Relaxed structures: Mo0.25W0.75S2 on ZrSe2

In the stack, the two sheets are strained by up to about 3% to share a cell.

The stack (Mo7S56Se38W21Zr19), relaxed in r2SCAN+rVV10:
141
Lattice="16.6732 0 0 8.3366 14.4395 0 0 0 23.6506" pbc="T T F"
Se 14.479 0.252 7.011
Se 7.897 1.013 7.01
Se 1.316 1.774 7.011
Se 11.409 2.533 7.01
Se 4.826 3.292 7.01
Se 14.918 4.054 7.011
Se 8.336 4.813 7.01
Se 18.428 5.573 7.01
Se 11.848 6.333 7.011
Se 5.265 7.094 7.011
Se 15.357 7.852 7.011
Se 8.775 8.614 7.011
Se 18.868 9.373 7.011
Se 12.285 10.133 7.01
Se 22.377 10.892 7.011
Se 15.795 11.653 7.011
Se 9.214 12.413 7.011
Se 19.306 13.173 7.011
Se 12.726 13.933 7.011
Zr 0 0 8.57
Zr 10.091 0.76 8.566
Zr 3.51 1.52 8.567
Zr 13.602 2.279 8.567
Zr 7.02 3.04 8.567
Zr 17.111 3.8 8.567
Zr 10.531 4.559 8.567
Zr 3.949 5.32 8.566
Zr 14.04 6.08 8.568
Zr 7.459 6.84 8.568
Zr 17.551 7.599 8.567
Zr 10.969 8.36 8.567
Zr 21.061 9.119 8.567
Zr 14.479 9.88 8.567
Zr 7.898 10.64 8.567
Zr 17.99 11.4 8.568
Zr 11.408 12.16 8.566
Zr 21.5 12.919 8.567
Zr 14.918 13.68 8.568
Se 12.285 0.507 10.124
Se 5.704 1.266 10.126
Se 15.796 2.031 10.115
Se 9.211 2.784 10.121
Se 2.636 3.546 10.122
Se 12.725 4.306 10.124
Se 6.139 5.069 10.118
Se 16.233 5.828 10.125
Se 9.656 6.585 10.114
Se 19.743 7.344 10.125
Se 13.162 8.107 10.125
Se 6.583 8.87 10.123
Se 16.671 9.625 10.114
Se 10.093 10.386 10.124
Se 20.186 11.142 10.122
Se 13.602 11.91 10.122
Se 23.689 12.666 10.122
Se 17.117 13.428 10.12
Se 10.531 14.181 10.118
S 2.098 0.518 13.526
S 10.432 0.512 13.516
S 7.456 1.544 13.518
S 15.791 1.542 13.529
S 4.477 2.575 13.516
S 12.816 2.575 13.517
S 9.839 3.612 13.523
S 18.17 3.608 13.524
S 6.866 4.638 13.525
S 15.194 4.636 13.516
S 3.883 5.67 13.515
S 12.219 5.674 13.519
S 9.239 6.702 13.53
S 17.582 6.705 13.517
S 6.264 7.73 13.523
S 14.604 7.734 13.517
S 11.624 8.765 13.517
S 19.96 8.766 13.518
S 8.643 9.795 13.517
S 16.985 9.797 13.533
S 14.008 10.822 13.522
S 22.345 10.828 13.513
S 11.03 11.861 13.518
S 19.361 11.863 13.522
S 8.055 12.89 13.521
S 16.386 12.888 13.523
S 13.408 13.924 13.515
S 21.749 13.921 13.52
Mo 0.311 0.17 15.093
W 8.65 0.165 15.087
W 5.663 1.2 15.087
W 14.007 1.206 15.09
W 2.696 2.231 15.091
Mo 11.029 2.233 15.088
W 8.054 3.268 15.09
W 16.38 3.263 15.091
Mo 5.074 4.295 15.088
W 13.413 4.291 15.086
W 10.427 5.327 15.091
W 18.772 5.333 15.087
W 7.458 6.353 15.094
Mo 15.793 6.358 15.088
W 4.472 7.388 15.087
W 12.818 7.396 15.087
Mo 9.837 8.422 15.091
W 18.18 8.416 15.092
W 6.861 9.458 15.088
W 15.192 9.45 15.092
W 12.223 10.479 15.088
Mo 20.556 10.485 15.088
W 9.237 11.513 15.087
W 17.58 11.522 15.092
Mo 14.599 12.546 15.089
W 22.943 12.542 15.087
W 11.626 13.584 15.089
W 19.954 13.578 15.089
S 2.098 0.515 16.661
S 10.431 0.513 16.659
S 7.456 1.544 16.656
S 15.791 1.546 16.661
S 4.479 2.576 16.659
S 12.817 2.578 16.659
S 9.837 3.61 16.659
S 18.174 3.61 16.657
S 6.861 4.638 16.66
S 15.195 4.638 16.657
S 3.882 5.672 16.655
S 12.22 5.671 16.654
S 9.241 6.7 16.662
S 17.58 6.701 16.659
S 6.263 7.734 16.658
S 14.6 7.735 16.659
S 11.627 8.765 16.658
S 19.961 8.763 16.659
S 8.646 9.798 16.659
S 16.984 9.797 16.66
S 14.005 10.826 16.659
S 22.344 10.829 16.657
S 11.028 11.859 16.655
S 19.364 11.861 16.659
S 8.051 12.888 16.657
S 16.388 12.891 16.657
S 13.409 13.923 16.659
S 21.747 13.92 16.657
